Relaxed structures from a DFT study of a free-standing 1.07 nm diameter [111] nanowire of NiAl (Pm-3m); 38 atoms per repeat

They can include metastable forms, forms that only their symmetry keeps from distorting, and reference structures, such as a clean host or a free molecule. Many lattices were held, and may come from another functional.

A wire (19 Al and 19 Ni atoms), relaxed in PBEsol:
38
Lattice="4.9564 0 0 0 20.3 0 0 -10.15 17.5803" pbc="T F F"
Al 2.478 5.075 4.627
Al 0.835 2.769 4.796
Al 4.122 7.381 4.796
Ni 0 5.075 4.859
Ni 3.359 2.867 4.966
Ni 1.597 7.283 4.966
Al 2.478 1.47 6.709
Al 2.478 8.68 6.709
Ni 0 1.671 6.825
Ni 1.703 3.931 6.808
Al 4.148 3.94 6.824
Al 0.808 6.21 6.824
Ni 3.254 6.219 6.808
Ni 0 8.479 6.825
Al 4.122 0.463 8.79
Ni 1.597 0.659 8.79
Al 0.808 2.804 8.79
Ni 3.254 2.787 8.79
Ni 0 5.075 8.79
Al 2.478 5.075 8.79
Al 4.148 7.346 8.79
Ni 1.703 7.363 8.79
Ni 3.359 9.491 8.79
Al 0.835 9.687 8.79
Ni 0 1.671 10.755
Ni 1.703 3.931 10.772
Al 4.148 3.94 10.757
Al 0.808 6.21 10.757
Ni 3.254 6.219 10.772
Ni 0 8.479 10.756
Al 2.478 1.47 10.872
Al 2.478 8.68 10.872
Ni 3.359 2.867 12.615
Ni 1.597 7.283 12.615
Ni 0 5.075 12.721
Al 0.835 2.769 12.785
Al 4.122 7.381 12.785
Al 2.478 5.075 12.953

A wire (19 Al and 19 Ni atoms), relaxed in r2SCAN:
38
Lattice="4.9564 0 0 0 20.3 0 0 -10.15 17.5803" pbc="T F F"
Al 2.478 5.075 4.637
Al 0.847 2.776 4.808
Al 4.11 7.374 4.808
Ni 0 5.075 4.862
Ni 3.367 2.867 4.965
Ni 1.59 7.283 4.966
Al 2.478 1.478 6.714
Al 2.478 8.672 6.714
Ni 0 1.673 6.826
Ni 1.704 3.935 6.816
Al 4.149 3.938 6.821
Al 0.807 6.212 6.821
Ni 3.253 6.215 6.816
Ni 0 8.477 6.826
Al 4.11 0.477 8.79
Ni 1.59 0.659 8.79
Al 0.807 2.801 8.79
Ni 3.253 2.796 8.79
Ni 0 5.075 8.79
Al 2.478 5.075 8.79
Al 4.149 7.349 8.79
Ni 1.704 7.354 8.79
Ni 3.367 9.491 8.79
Al 0.847 9.673 8.79
Ni 0 1.673 10.754
Ni 1.704 3.935 10.764
Al 4.149 3.938 10.76
Al 0.807 6.212 10.76
Ni 3.252 6.215 10.764
Ni 0 8.477 10.754
Al 2.478 1.478 10.867
Al 2.478 8.672 10.867
Ni 3.367 2.867 12.615
Ni 1.59 7.283 12.615
Ni 0 5.075 12.719
Al 0.847 2.776 12.772
Al 4.11 7.374 12.772
Al 2.478 5.075 12.943
